Relaxed point defects in CsCu3Si3Ge4S12 (P-43n)

Each is one defect in a periodic cell, named by the atoms that it adds and removes. Nearby atoms may have rearranged, and its site needn't be the most stable one. Unless it was free, the lattice is the bulk crystal's, which may come from another functional.

One Ge vacancy (Cs4Cu12Ge15S48Si12, net moment 2 μB), relaxed in r2SCAN+rVV10:
91
Lattice="9.8926 9.8926 0 9.8926 0 9.8926 -19.7852 -19.7852 -19.7852" pbc="T T T"
Cs -19.741 -19.741 -19.741
Ge -12.681 -12.68 -16.984
S -8.661 -8.783 -16.209
Cs -15.096 -15.096 -15.096
Si -7.476 -9.868 -14.864
Cu -9.895 -12.379 -14.821
S -6.217 -8.533 -13.732
S -11.258 -13.742 -13.57
S -8.644 -11.013 -13.456
Ge -12.68 -16.984 -12.681
Ge -7.096 -12.664 -12.686
Cu -4.945 -9.877 -12.374
Si -9.887 -14.842 -12.349
Ge -12.05 -12.05 -12.05
Ge -7.725 -7.741 -12.042
S -6.053 -6.191 -11.261
S -11.01 -16.201 -11.13
S -8.772 -13.465 -11.133
S -6.308 -11.13 -11.002
S -3.578 -8.632 -11.001
Si -4.938 -12.349 -9.899
Cs -9.892 -9.892 -9.892
Si -4.944 -7.411 -9.89
Cu -2.487 -4.929 -9.895
Cu -7.475 -14.867 -9.841
S -3.574 -11.138 -8.778
S -6.309 -8.637 -8.783
S 1.109 -6.317 -8.661
S -6.061 -13.576 -8.551
S -1.12 -3.563 -8.644
S -3.842 -6.188 -8.52
Ge -2.14 -7.711 -7.733
Ge 2.152 -2.15 -7.725
Si 0.024 -4.971 -7.476
Cu -4.94 -9.884 -7.411
Ge -7.103 -7.103 -7.103
Ge -2.772 -2.794 -7.096
S -1.237 -11.01 -6.308
S 1.255 1.109 -6.309
S -1.348 -6.04 -6.206
S 1.36 -3.839 -6.217
S -3.679 -8.519 -6.052
S 3.701 -1.368 -6.053
Cu 0.052 -7.475 -4.974
Si -2.457 -9.887 -4.949
Cs -4.943 -4.943 -4.943
Cu 0.016 -2.481 -4.945
Si 2.481 0.003 -4.944
S -3.678 -11.258 -3.849
S 3.705 1.372 -3.842
S 1.342 -6.061 -3.683
S -1.364 -3.834 -3.689
S -1.24 -8.772 -3.572
S 1.261 -1.109 -3.578
Ge 2.801 -2.788 -2.787
Ge 7.099 2.796 -2.772
Si -0.006 -4.938 -2.456
Cu 4.964 -0.002 -2.487
Ge -2.151 -2.151 -2.151
Ge 2.182 2.159 -2.14
S 6.043 -3.678 -1.365
S 3.853 3.687 -1.348
S -1.109 -6.308 -1.237
S 1.115 -3.574 -1.245
S 3.584 -1.237 -1.117
S 6.329 1.248 -1.12
Cu 2.481 -4.94 0.009
Si 4.943 -2.457 0.006
Si 4.921 2.417 0.024
Cu 7.411 4.947 0.016
S 6.321 -1.24 1.121
S 3.576 1.232 1.109
S 11.002 3.583 1.255
S 8.784 6.315 1.261
S 3.841 -3.679 1.373
S 6.053 3.675 1.36
Ge 7.743 2.168 2.152
Ge 12.052 7.752 2.182
Cu 4.919 0.052 2.417
Si 9.895 4.949 2.481
S 8.656 -1.109 3.585
S 8.524 3.84 3.701
S 11.265 6.051 3.705
S 6.209 1.342 3.832
S 13.579 8.544 3.853
Si 7.436 -0.006 4.955
Cu 9.901 2.481 4.952
S 6.204 -1.364 6.059
S 11.266 3.841 6.214
S 8.647 1.115 6.318
S 15.952 6.204 8.528
